Relaxed structures from a DFT study of these cases:
- a single Rh adatom on bare α-Al2O3(0001)
- a 2-atom Rh cluster on bare α-Al2O3(0001)
- a 3-atom Rh cluster on bare α-Al2O3(0001)
- a 4-atom Rh cluster on bare α-Al2O3(0001)
- a 5-atom Rh cluster on bare α-Al2O3(0001)
- a 6-atom Rh cluster on bare α-Al2O3(0001)

They can include metastable forms and reference structures, such as a clean host or a free molecule. Learned potentials proposed many of the starting structures, and made any amorphous part.

A slab (Al56O84Rh5, net moment 5 μB), relaxed in r2SCAN+rVV10 with the first 35 atoms held:
145
Lattice="12.5758 0 0 -6.2879 10.891 0 0 0 25.3" pbc="T T F"
Al 0.001 0 2
Al 8.085 1.556 2
Al 3.594 3.112 2
Al -0.897 4.668 2
Al 7.187 6.224 2
Al 2.696 7.78 2
Al -1.796 9.336 2
O 11.002 0.59 2.137
O 1.299 1.069 2.137
O 3.871 1.453 2.137
O 6.511 2.146 2.137
O 9.383 2.625 2.137
O -0.621 3.009 2.137
O 2.019 3.702 2.137
O 4.892 4.181 2.137
O 7.464 4.565 2.137
O -2.472 5.258 2.137
O 0.401 5.737 2.137
O 2.972 6.121 2.137
O 5.612 6.814 2.137
O -4.091 7.293 2.137
O -1.519 7.677 2.137
O 1.121 8.369 2.137
O 3.994 8.848 2.137
O 6.565 9.233 2.137
O -3.37 9.925 2.137
O -0.498 10.404 2.137
O 2.074 10.789 2.137
Al 5.39 1.038 3.002
Al 0.899 2.593 3.002
Al 8.984 4.149 3.002
Al 4.492 5.705 3.002
Al 0.001 7.261 3.002
Al -4.49 8.817 3.002
Al 3.594 10.373 3.002
Al 2.696 0.516 3.282
Al 10.782 2.072 3.287
Al 6.289 3.631 3.279
Al 1.796 5.187 3.277
Al -2.694 6.745 3.284
Al 5.391 8.299 3.287
Al 0.897 9.856 3.286
O 4.276 0.058 4.277
O 6.795 0.555 4.278
O 9.597 0.941 4.298
O -0.218 1.616 4.292
O 2.291 2.111 4.26
O 5.108 2.485 4.262
O 7.88 3.175 4.284
O 10.382 3.669 4.287
O 0.606 4.046 4.279
O 3.375 4.737 4.26
O 5.901 5.234 4.278
O 8.697 5.602 4.286
O -1.116 6.282 4.283
O 1.397 6.79 4.279
O 4.209 7.164 4.282
O 6.974 7.847 4.28
O -3.087 8.337 4.284
O -0.288 8.706 4.279
O 2.479 9.4 4.293
O 4.994 9.9 4.295
O -4.779 10.265 4.284
Al 3.59 3.107 5.112
Al 8.079 1.551 5.18
Al -0.899 4.662 5.17
Al 7.189 6.238 5.174
Al 2.695 7.784 5.18
Al -1.794 9.337 5.18
Al -6.279 10.886 5.193
Al 5.388 1.021 5.61
Al 0.889 2.578 5.603
Al 8.99 4.149 5.574
Al 4.498 5.723 5.596
Al -0.005 7.273 5.569
Al -4.492 8.818 5.589
Al 3.6 10.376 5.601
O 3.851 1.668 6.427
O 6.715 2.042 6.432
O 2.199 3.589 6.424
O 4.706 4.071 6.397
O 2.966 6.35 6.43
O 8.379 0.11 6.495
O 11.181 0.489 6.51
O 1.125 0.966 6.484
O -0.615 3.231 6.483
O 7.476 4.763 6.482
O -2.307 5.141 6.49
O 0.217 5.648 6.471
O 5.805 6.698 6.476
O 8.298 7.197 6.482
O -1.499 7.871 6.492
O 1.276 8.238 6.52
O 3.81 8.753 6.498
O 6.582 9.436 6.502
O -3.195 9.807 6.477
O -0.68 10.284 6.451
O 9.188 2.572 6.551
Al 6.262 3.623 7.322
Al 1.819 5.188 7.333
Al 2.725 0.513 7.466
Al 10.803 2.078 7.518
Al -2.702 6.75 7.482
Al 5.385 8.278 7.511
Al 0.881 9.874 7.503
Al 3.606 3.106 7.644
Al 0.02 0.021 7.784
Al 8.046 1.543 7.786
Al -0.895 4.658 7.752
Al 7.156 6.222 7.768
Al 2.723 7.757 7.782
Al -1.787 9.37 7.768
O 5.152 2.625 8.46
O 3.228 4.677 8.467
O 4.119 0.011 8.585
O 6.912 0.461 8.611
O 9.594 1.149 8.646
O 2.502 2.033 8.634
O 0.658 4.234 8.592
O 5.997 5.092 8.601
O 8.687 5.797 8.616
O -1.289 6.182 8.615
O 1.58 6.623 8.644
Al 0.002 7.271 8.65
O 4.227 7.302 8.63
O -2.911 8.234 8.62
O -0.28 8.931 8.642
O 2.298 9.291 8.637
O 5.173 9.791 8.64
O -4.747 10.49 8.643
O -0.347 1.556 8.66
O 7.632 3.101 8.69
O -1.995 3.562 8.656
Al 8.994 4.139 8.671
O 6.791 7.741 8.65
Al -4.487 8.823 8.761
Al 3.589 10.374 8.766
Al 0.931 2.595 9.13
Al 5.379 1.006 9.247
Al 4.453 5.699 9.26
Rh 5.939 3.605 10.261
Rh 1.997 4.639 10.309
Rh 3.359 2.679 10.683
Rh 5.275 1.679 11.617
Rh 4.217 4.841 11.579

A slab (Al56O84Rh5, net moment 5 μB), relaxed in r2SCAN+rVV10 with the first 35 atoms held:
145
Lattice="12.5758 0 0 -6.2879 10.891 0 0 0 25.3" pbc="T T F"
Al 0.001 0 2
Al 8.085 1.556 2
Al 3.594 3.112 2
Al -0.897 4.668 2
Al 7.187 6.224 2
Al 2.696 7.78 2
Al -1.796 9.336 2
O 11.002 0.59 2.137
O 1.299 1.069 2.137
O 3.871 1.453 2.137
O 6.511 2.146 2.137
O 9.383 2.625 2.137
O -0.621 3.009 2.137
O 2.019 3.702 2.137
O 4.892 4.181 2.137
O 7.464 4.565 2.137
O -2.472 5.258 2.137
O 0.401 5.737 2.137
O 2.972 6.121 2.137
O 5.612 6.814 2.137
O -4.091 7.293 2.137
O -1.519 7.677 2.137
O 1.121 8.369 2.137
O 3.994 8.848 2.137
O 6.565 9.233 2.137
O -3.37 9.925 2.137
O -0.498 10.404 2.137
O 2.074 10.789 2.137
Al 5.39 1.038 3.002
Al 0.899 2.593 3.002
Al 8.984 4.149 3.002
Al 4.492 5.705 3.002
Al 0.001 7.261 3.002
Al -4.49 8.817 3.002
Al 3.594 10.373 3.002
Al 2.695 0.523 3.287
Al 10.778 2.07 3.276
Al 6.289 3.632 3.289
Al 1.803 5.181 3.281
Al -2.7 6.743 3.283
Al 5.392 8.296 3.285
Al 0.902 9.858 3.287
O 4.272 0.073 4.286
O 6.784 0.559 4.282
O 9.586 0.918 4.269
O -0.21 1.616 4.266
O 2.302 2.124 4.287
O 5.098 2.493 4.292
O 7.861 3.175 4.274
O 10.377 3.669 4.259
O 0.616 4.062 4.271
O 3.379 4.734 4.281
O 5.89 5.23 4.279
O 8.696 5.604 4.279
O -1.104 6.291 4.274
O 1.405 6.793 4.29
O 4.209 7.154 4.278
O 6.984 7.838 4.282
O -3.062 8.337 4.306
O -0.294 8.712 4.3
O 2.466 9.382 4.3
O 4.992 9.883 4.273
O -4.767 10.259 4.277
Al -0.914 4.657 5.125
Al 8.078 1.552 5.166
Al 3.594 3.128 5.197
Al 7.183 6.219 5.185
Al 2.724 7.761 5.198
Al -1.792 9.377 5.197
Al -6.284 10.883 5.15
Al 0.011 7.257 5.514
Al 5.381 1.059 5.604
Al 0.925 2.587 5.606
Al 8.962 4.157 5.607
Al 4.501 5.698 5.594
Al -4.479 8.805 5.594
Al 3.575 10.355 5.599
O 11.183 0.471 6.421
O 9.188 2.499 6.409
O -0.612 3.235 6.396
O -2.277 5.154 6.433
O 8.364 0.114 6.492
O 1.111 0.949 6.454
O 3.86 1.669 6.5
O 6.679 2.045 6.492
O 2.192 3.613 6.48
O 4.701 4.094 6.502
O 7.452 4.782 6.46
O 0.224 5.683 6.514
O 2.993 6.328 6.484
O 5.787 6.701 6.484
O 8.316 7.192 6.49
O 3.79 8.734 6.476
O 6.577 9.426 6.469
O -3.178 9.79 6.501
O -0.692 10.324 6.485
O -1.416 7.81 6.596
O 1.238 8.233 6.554
Al 10.779 2.072 7.277
Al 2.666 0.554 7.513
Al 6.304 3.638 7.509
Al 1.811 5.183 7.5
Al -2.72 6.693 7.518
Al 5.391 8.288 7.476
Al 0.912 9.903 7.536
Al -0.925 4.614 7.667
Al -6.283 10.882 7.716
Al 8.092 1.603 7.757
Al 3.55 3.105 7.793
Al 7.206 6.193 7.774
Al 2.708 7.794 7.813
Al -1.798 9.365 7.814
Al -0.009 7.302 8.187
O -0.395 1.563 8.51
O 10.484 3.499 8.459
O 9.645 1.137 8.596
O 2.386 2.032 8.638
O 5.096 2.708 8.645
O 7.733 3.118 8.621
O 0.564 4.207 8.64
O 6.067 5.115 8.646
O 8.726 5.745 8.61
O -1.242 6.14 8.643
O 1.544 6.668 8.596
O 4.226 7.36 8.647
O 6.796 7.733 8.624
O -2.913 8.212 8.644
O -0.262 8.946 8.621
O 5.17 9.79 8.591
O -4.782 10.472 8.624
O 4.08 0.002 8.653
O 6.981 0.495 8.652
O 3.174 4.638 8.658
O 2.344 9.347 8.653
Al 5.394 1.057 8.809
Al 4.489 5.696 8.769
Al -4.491 8.811 8.762
Al 3.64 10.385 9.016
Al 9.017 4.131 9.215
Al 0.867 2.572 9.288
Rh 10.95 1.956 10.191
Rh -0.568 4.885 10.451
Rh -2.712 4.919 11.403
Rh 0.052 2.937 11.679
Rh 10.221 2.796 12.324

A slab (Al56O84Rh5, net moment 3 μB), relaxed in r2SCAN+rVV10 with the first 35 atoms held:
145
Lattice="12.5758 0 0 -6.2879 10.891 0 0 0 25.3" pbc="T T F"
Al 0.001 0 2
Al 8.085 1.556 2
Al 3.594 3.112 2
Al -0.897 4.668 2
Al 7.187 6.224 2
Al 2.696 7.78 2
Al -1.796 9.336 2
O 11.002 0.59 2.137
O 1.299 1.069 2.137
O 3.871 1.453 2.137
O 6.511 2.146 2.137
O 9.383 2.625 2.137
O -0.621 3.009 2.137
O 2.019 3.702 2.137
O 4.892 4.181 2.137
O 7.464 4.565 2.137
O -2.472 5.258 2.137
O 0.401 5.737 2.137
O 2.972 6.121 2.137
O 5.612 6.814 2.137
O -4.091 7.293 2.137
O -1.519 7.677 2.137
O 1.121 8.369 2.137
O 3.994 8.848 2.137
O 6.565 9.233 2.137
O -3.37 9.925 2.137
O -0.498 10.404 2.137
O 2.074 10.789 2.137
Al 5.39 1.038 3.002
Al 0.899 2.593 3.002
Al 8.984 4.149 3.002
Al 4.492 5.705 3.002
Al 0.001 7.261 3.002
Al -4.49 8.817 3.002
Al 3.594 10.373 3.002
Al 2.695 0.523 3.287
Al 10.78 2.07 3.277
Al 6.29 3.633 3.288
Al 1.803 5.182 3.279
Al -2.7 6.743 3.284
Al 5.393 8.296 3.288
Al 0.9 9.857 3.286
O 4.273 0.072 4.284
O 6.789 0.555 4.287
O 9.589 0.917 4.275
O -0.211 1.61 4.273
O 2.302 2.12 4.286
O 5.102 2.491 4.29
O 7.86 3.174 4.274
O 10.376 3.667 4.257
O 0.615 4.06 4.267
O 3.382 4.736 4.278
O 5.89 5.232 4.279
O 8.695 5.604 4.279
O -1.105 6.293 4.27
O 1.404 6.791 4.284
O 4.209 7.159 4.281
O 6.982 7.841 4.287
O -3.065 8.335 4.309
O -0.296 8.711 4.299
O 2.469 9.386 4.296
O 4.995 9.888 4.282
O -4.765 10.26 4.283
Al -0.915 4.66 5.116
Al 8.077 1.555 5.171
Al 3.597 3.127 5.19
Al 7.185 6.218 5.187
Al 2.714 7.765 5.193
Al -1.795 9.374 5.192
Al -6.274 10.88 5.169
Al 0.008 7.257 5.524
Al 5.384 1.056 5.602
Al 0.928 2.59 5.604
Al 8.962 4.157 5.611
Al 4.504 5.701 5.593
Al -4.482 8.803 5.601
Al 3.579 10.357 5.582
O 9.182 2.489 6.406
O -0.614 3.231 6.384
O -2.277 5.16 6.424
O 8.384 0.103 6.513
O 11.174 0.469 6.457
O 1.101 0.959 6.473
O 3.867 1.665 6.492
O 6.683 2.038 6.491
O 2.205 3.611 6.462
O 4.707 4.092 6.496
O 7.453 4.784 6.463
O 0.223 5.677 6.496
O 2.993 6.33 6.478
O 5.787 6.706 6.485
O 8.313 7.188 6.496
O 1.252 8.237 6.522
O 3.798 8.75 6.487
O 6.579 9.438 6.482
O -3.179 9.789 6.501
O -0.692 10.315 6.48
O -1.419 7.799 6.61
Al 10.779 2.076 7.268
Al 2.673 0.553 7.512
Al 6.304 3.641 7.507
Al 1.813 5.174 7.487
Al -2.728 6.677 7.534
Al 5.4 8.296 7.481
Al 0.893 9.886 7.519
Al -0.902 4.627 7.647
Al 0.008 0.033 7.764
Al 8.092 1.611 7.775
Al 3.56 3.108 7.782
Al 7.204 6.196 7.779
Al 2.694 7.773 7.793
Al -1.806 9.354 7.809
Al -0.037 7.278 8.255
O 10.415 3.543 8.356
O 6.976 0.484 8.643
O -0.408 1.614 8.58
O 2.405 2.029 8.62
O 5.1 2.706 8.64
O 7.719 3.126 8.623
O 0.601 4.2 8.572
O 3.183 4.641 8.65
O 6.062 5.119 8.648
O 8.711 5.746 8.632
O 1.534 6.661 8.585
O 4.218 7.368 8.64
O 6.791 7.741 8.627
O -2.918 8.207 8.646
O -0.272 8.936 8.624
O 2.3 9.311 8.637
O 5.175 9.806 8.617
O -4.776 10.478 8.641
O -2.204 10.885 8.648
O 9.639 1.16 8.657
O -1.258 6.099 8.672
Al 5.393 1.054 8.804
Al 4.488 5.706 8.773
Al -4.492 8.814 8.778
Al 3.596 10.37 8.791
Al 0.909 2.598 9.297
Al 8.968 4.152 9.287
Rh 10.848 2.583 10.095
Rh -0.572 4.701 10.476
Rh 9.951 4.228 11.7
Rh 0.715 3.165 11.765
Rh -1.305 2.267 12.507

A slab (Al56O84Rh5, net moment 5 μB), relaxed in PBEsol with the first 35 atoms held:
145
Lattice="12.5758 0 0 -6.2879 10.891 0 0 0 25.3" pbc="T T F"
Al 0.001 0 2
Al 8.085 1.556 2
Al 3.594 3.112 2
Al -0.897 4.668 2
Al 7.187 6.224 2
Al 2.696 7.78 2
Al -1.796 9.336 2
O 11.002 0.59 2.137
O 1.299 1.069 2.137
O 3.871 1.453 2.137
O 6.511 2.146 2.137
O 9.383 2.625 2.137
O -0.621 3.009 2.137
O 2.019 3.702 2.137
O 4.892 4.181 2.137
O 7.464 4.565 2.137
O -2.472 5.258 2.137
O 0.401 5.737 2.137
O 2.972 6.121 2.137
O 5.612 6.814 2.137
O -4.091 7.293 2.137
O -1.519 7.677 2.137
O 1.121 8.369 2.137
O 3.994 8.848 2.137
O 6.565 9.233 2.137
O -3.37 9.925 2.137
O -0.498 10.404 2.137
O 2.074 10.789 2.137
Al 5.39 1.038 3.002
Al 0.899 2.593 3.002
Al 8.984 4.149 3.002
Al 4.492 5.705 3.002
Al 0.001 7.261 3.002
Al -4.49 8.817 3.002
Al 3.594 10.373 3.002
Al 2.696 0.516 3.294
Al 10.783 2.072 3.3
Al 6.287 3.632 3.29
Al 1.797 5.187 3.29
Al -2.693 6.746 3.296
Al 5.391 8.3 3.299
Al 0.896 9.854 3.296
O 4.274 0.058 4.285
O 6.792 0.548 4.283
O 9.595 0.953 4.322
O -0.22 1.618 4.303
O 2.29 2.109 4.268
O 5.112 2.483 4.268
O 7.883 3.173 4.296
O 10.381 3.667 4.3
O 0.609 4.048 4.287
O 3.377 4.74 4.266
O 5.907 5.233 4.29
O 8.697 5.603 4.293
O -1.121 6.277 4.299
O 1.395 6.79 4.288
O 4.213 7.167 4.291
O 6.972 7.852 4.287
O -3.086 8.335 4.293
O -0.287 8.704 4.287
O 2.476 9.407 4.308
O 4.991 9.905 4.307
O -4.777 10.266 4.293
Al 3.591 3.107 5.121
Al 8.06 1.54 5.194
Al -0.892 4.654 5.195
Al 7.188 6.25 5.194
Al 2.696 7.786 5.195
Al -1.793 9.335 5.197
Al -6.277 10.889 5.21
Al 5.381 1.018 5.626
Al 0.892 2.577 5.622
Al 8.989 4.156 5.552
Al 4.501 5.722 5.613
Al -0.008 7.271 5.579
Al -4.491 8.821 5.606
Al 3.604 10.384 5.623
O 3.846 1.666 6.44
O 6.715 2.035 6.44
O 2.203 3.592 6.436
O 4.71 4.065 6.405
O 2.967 6.354 6.442
O 8.382 0.126 6.52
O 11.181 0.501 6.54
O 1.128 0.964 6.503
O -0.605 3.234 6.505
O 7.493 4.752 6.509
O -2.329 5.127 6.528
O 0.213 5.65 6.494
O 5.811 6.695 6.497
O 8.298 7.203 6.497
O -1.497 7.867 6.516
O 1.268 8.235 6.549
O 3.811 8.758 6.521
O 6.581 9.437 6.523
O -3.193 9.807 6.498
O -0.677 10.282 6.466
O 9.185 2.643 6.642
Al 6.26 3.615 7.347
Al 1.822 5.189 7.354
Al 2.729 0.512 7.494
Al -2.705 6.751 7.53
Al 5.389 8.278 7.543
Al 0.877 9.878 7.54
Al 10.827 2.083 7.586
Al 3.603 3.106 7.664
Al 0.027 0.025 7.816
Al 8.031 1.541 7.84
Al -0.885 4.652 7.806
Al 7.16 6.224 7.809
Al 2.731 7.754 7.812
Al -1.784 9.372 7.8
Al 8.995 4.107 8.357
O 5.152 2.613 8.469
O 3.237 4.686 8.473
O 4.117 0.011 8.62
O 0.678 4.238 8.632
O 5.985 5.089 8.622
O 8.695 5.778 8.617
O -1.287 6.185 8.642
Al 0.011 7.274 8.595
O 6.905 0.453 8.659
O 9.595 1.153 8.686
O -0.331 1.556 8.713
O 2.512 2.027 8.665
O 7.606 3.111 8.701
O -1.988 3.56 8.69
O 1.593 6.611 8.673
O 4.234 7.308 8.668
O 6.785 7.739 8.693
O -2.903 8.232 8.66
O -0.277 8.938 8.677
O 2.293 9.288 8.667
O 5.186 9.787 8.676
O -4.739 10.498 8.678
Al -4.485 8.823 8.764
Al 3.594 10.372 8.768
Al 0.948 2.598 9.211
Al 5.372 1.007 9.314
Al 4.449 5.7 9.318
Rh 5.886 3.616 10.24
Rh 2.036 4.658 10.31
Rh 3.343 2.678 10.684
Rh 4.204 4.804 11.623
Rh 5.253 1.729 11.662

A slab (Al56O84Rh5, net moment 5 μB), relaxed in rev-vdW-DF2 with the first 35 atoms held:
145
Lattice="12.5758 0 0 -6.2879 10.891 0 0 0 25.3" pbc="T T F"
Al 0.001 0 2
Al 8.085 1.556 2
Al 3.594 3.112 2
Al -0.897 4.668 2
Al 7.187 6.224 2
Al 2.696 7.78 2
Al -1.796 9.336 2
O 11.002 0.59 2.137
O 1.299 1.069 2.137
O 3.871 1.453 2.137
O 6.511 2.146 2.137
O 9.383 2.625 2.137
O -0.621 3.009 2.137
O 2.019 3.702 2.137
O 4.892 4.181 2.137
O 7.464 4.565 2.137
O -2.472 5.258 2.137
O 0.401 5.737 2.137
O 2.972 6.121 2.137
O 5.612 6.814 2.137
O -4.091 7.293 2.137
O -1.519 7.677 2.137
O 1.121 8.369 2.137
O 3.994 8.848 2.137
O 6.565 9.233 2.137
O -3.37 9.925 2.137
O -0.498 10.404 2.137
O 2.074 10.789 2.137
Al 5.39 1.038 3.002
Al 0.899 2.593 3.002
Al 8.984 4.149 3.002
Al 4.492 5.705 3.002
Al 0.001 7.261 3.002
Al -4.49 8.817 3.002
Al 3.594 10.373 3.002
Al 2.696 0.516 3.301
Al 10.781 2.073 3.307
Al 6.29 3.631 3.298
Al 1.796 5.188 3.297
Al -2.694 6.744 3.304
Al 5.391 8.3 3.306
Al 0.897 9.855 3.305
O 4.274 0.06 4.296
O 6.796 0.554 4.297
O 9.6 0.941 4.316
O -0.219 1.616 4.312
O 2.291 2.108 4.281
O 5.11 2.486 4.282
O 7.877 3.177 4.303
O 10.383 3.667 4.306
O 0.608 4.047 4.298
O 3.373 4.738 4.28
O 5.901 5.231 4.298
O 8.699 5.603 4.305
O -1.118 6.284 4.301
O 1.397 6.788 4.298
O 4.21 7.165 4.301
O 6.971 7.848 4.301
O -3.088 8.335 4.303
O -0.286 8.708 4.298
O 2.477 9.402 4.311
O 4.994 9.897 4.313
O -4.778 10.267 4.303
Al 3.59 3.107 5.138
Al 8.082 1.551 5.204
Al -0.899 4.664 5.193
Al 7.189 6.236 5.199
Al 2.694 7.786 5.203
Al -1.795 9.336 5.203
Al -6.28 10.885 5.217
Al 5.389 1.021 5.638
Al 0.888 2.577 5.633
Al 8.991 4.148 5.612
Al 4.497 5.723 5.624
Al -0.005 7.274 5.605
Al -4.493 8.817 5.622
Al 3.6 10.377 5.634
O 4.706 4.071 6.438
O 8.376 0.107 6.532
O 11.182 0.492 6.546
O 1.13 0.966 6.524
O 3.854 1.667 6.469
O 6.713 2.044 6.47
O -0.617 3.229 6.523
O 2.198 3.59 6.463
O 7.472 4.766 6.517
O -2.303 5.146 6.526
O 0.217 5.645 6.506
O 2.964 6.349 6.468
O 5.802 6.699 6.517
O 8.299 7.195 6.522
O -1.505 7.872 6.528
O 3.814 8.753 6.534
O 6.578 9.435 6.54
O -3.196 9.81 6.513
O -0.677 10.284 6.488
O 9.191 2.563 6.582
O 1.281 8.244 6.554
Al 6.266 3.625 7.368
Al 1.815 5.188 7.374
Al 2.726 0.511 7.51
Al -2.702 6.749 7.522
Al 0.883 9.873 7.543
Al 10.8 2.078 7.56
Al 5.385 8.281 7.553
Al 3.604 3.107 7.696
Al 0.019 0.023 7.831
Al 8.047 1.544 7.831
Al -0.897 4.659 7.796
Al 7.155 6.22 7.815
Al 2.721 7.76 7.824
Al -1.788 9.366 7.81
O 5.157 2.623 8.52
O 3.227 4.684 8.523
O 4.117 0.006 8.642
O 6.916 0.458 8.669
O 9.593 1.155 8.711
O -0.351 1.558 8.721
O 2.508 2.034 8.702
O -1.994 3.562 8.72
O 0.661 4.236 8.651
O 5.993 5.088 8.663
O 8.686 5.803 8.683
O -1.296 6.177 8.682
O 1.581 6.622 8.707
O 4.225 7.312 8.688
O 6.786 7.738 8.714
O -2.907 8.229 8.682
O -0.281 8.934 8.705
O 2.292 9.288 8.701
O 5.176 9.791 8.704
O -4.747 10.494 8.707
O 7.628 3.098 8.755
Al 8.992 4.142 8.807
Al -0.003 7.27 8.77
Al -4.487 8.822 8.849
Al 3.588 10.374 8.856
Al 0.93 2.594 9.216
Al 5.381 0.994 9.323
Al 4.45 5.711 9.336
Rh 5.884 3.606 10.327
Rh 2 4.667 10.374
Rh 3.326 2.678 10.775
Rh 5.255 1.662 11.699
Rh 4.193 4.868 11.671

A slab (Al56O84Rh5, net moment 5 μB), relaxed in PBEsol with the first 35 atoms held:
145
Lattice="12.5758 0 0 -6.2879 10.891 0 0 0 25.3" pbc="T T F"
Al 0.001 0 2
Al 8.085 1.556 2
Al 3.594 3.112 2
Al -0.897 4.668 2
Al 7.187 6.224 2
Al 2.696 7.78 2
Al -1.796 9.336 2
O 11.002 0.59 2.137
O 1.299 1.069 2.137
O 3.871 1.453 2.137
O 6.511 2.146 2.137
O 9.383 2.625 2.137
O -0.621 3.009 2.137
O 2.019 3.702 2.137
O 4.892 4.181 2.137
O 7.464 4.565 2.137
O -2.472 5.258 2.137
O 0.401 5.737 2.137
O 2.972 6.121 2.137
O 5.612 6.814 2.137
O -4.091 7.293 2.137
O -1.519 7.677 2.137
O 1.121 8.369 2.137
O 3.994 8.848 2.137
O 6.565 9.233 2.137
O -3.37 9.925 2.137
O -0.498 10.404 2.137
O 2.074 10.789 2.137
Al 5.39 1.038 3.002
Al 0.899 2.593 3.002
Al 8.984 4.149 3.002
Al 4.492 5.705 3.002
Al 0.001 7.261 3.002
Al -4.49 8.817 3.002
Al 3.594 10.373 3.002
Al 2.695 0.524 3.298
Al 10.778 2.07 3.287
Al 6.289 3.632 3.3
Al 1.803 5.182 3.292
Al -2.7 6.743 3.295
Al 5.391 8.296 3.296
Al 0.903 9.857 3.299
O 4.269 0.074 4.298
O 6.781 0.556 4.292
O 9.588 0.919 4.276
O -0.21 1.619 4.274
O 2.303 2.123 4.297
O 5.099 2.494 4.304
O 7.858 3.176 4.282
O 10.375 3.668 4.268
O 0.619 4.064 4.281
O 3.378 4.736 4.291
O 5.889 5.228 4.288
O 8.698 5.606 4.29
O -1.103 6.295 4.284
O 1.407 6.79 4.302
O 4.212 7.153 4.288
O 6.983 7.838 4.293
O -3.062 8.334 4.318
O -0.292 8.713 4.312
O 2.466 9.384 4.308
O 4.994 9.88 4.281
O -4.763 10.258 4.287
Al -0.914 4.659 5.136
Al 8.077 1.55 5.174
Al 3.593 3.13 5.212
Al 7.181 6.216 5.199
Al 2.725 7.764 5.215
Al -1.791 9.375 5.212
Al -6.283 10.884 5.159
Al 0.017 7.26 5.535
Al 5.379 1.058 5.617
Al 0.927 2.587 5.619
Al 8.963 4.159 5.621
Al 4.5 5.7 5.602
Al -4.48 8.804 5.602
Al 3.574 10.355 5.616
O 11.187 0.47 6.43
O 9.184 2.498 6.418
O -0.611 3.236 6.409
O -2.273 5.159 6.45
O 8.363 0.117 6.507
O 1.111 0.948 6.469
O 3.86 1.667 6.524
O 6.672 2.045 6.513
O 2.19 3.614 6.5
O 4.7 4.099 6.527
O 7.452 4.782 6.477
O 0.228 5.683 6.54
O 2.998 6.325 6.51
O 5.783 6.698 6.507
O 8.318 7.194 6.516
O 3.794 8.734 6.493
O 6.581 9.421 6.491
O -3.182 9.784 6.527
O -0.692 10.324 6.51
O -1.41 7.803 6.625
O 1.25 8.241 6.57
Al 10.775 2.069 7.284
Al 2.662 0.554 7.541
Al 6.304 3.638 7.537
Al 1.813 5.187 7.53
Al -2.718 6.687 7.549
Al 5.389 8.289 7.506
Al 0.924 9.903 7.567
Al -0.922 4.611 7.691
Al 6.29 10.88 7.736
Al 8.091 1.603 7.776
Al 3.543 3.104 7.824
Al 7.208 6.188 7.803
Al 2.711 7.808 7.844
Al -1.791 9.361 7.843
Al -0.01 7.295 8.226
O -0.406 1.565 8.53
O 10.474 3.494 8.466
O 9.65 1.145 8.612
O 8.73 5.741 8.643
O 1.552 6.671 8.632
O 5.177 9.787 8.623
O 6.991 0.49 8.687
O 2.381 2.027 8.674
O 5.093 2.718 8.678
O 7.726 3.113 8.652
O 0.564 4.212 8.685
O 3.162 4.635 8.695
O 6.074 5.107 8.68
Al 4.487 5.696 8.719
O -1.242 6.124 8.698
O 4.229 7.373 8.684
O 6.789 7.728 8.655
O -2.899 8.2 8.678
Al -4.486 8.809 8.715
O -0.252 8.949 8.661
O 2.353 9.36 8.695
O -4.784 10.481 8.655
O -2.218 10.887 8.688
Al 5.394 1.057 8.784
Al 3.657 10.398 9.095
Al 0.857 2.567 9.332
Al 9.014 4.121 9.257
Rh 10.931 1.935 10.189
Rh -0.617 4.831 10.465
Rh -2.728 4.872 11.459
Rh 0.012 2.903 11.706
Rh 10.2 2.728 12.325
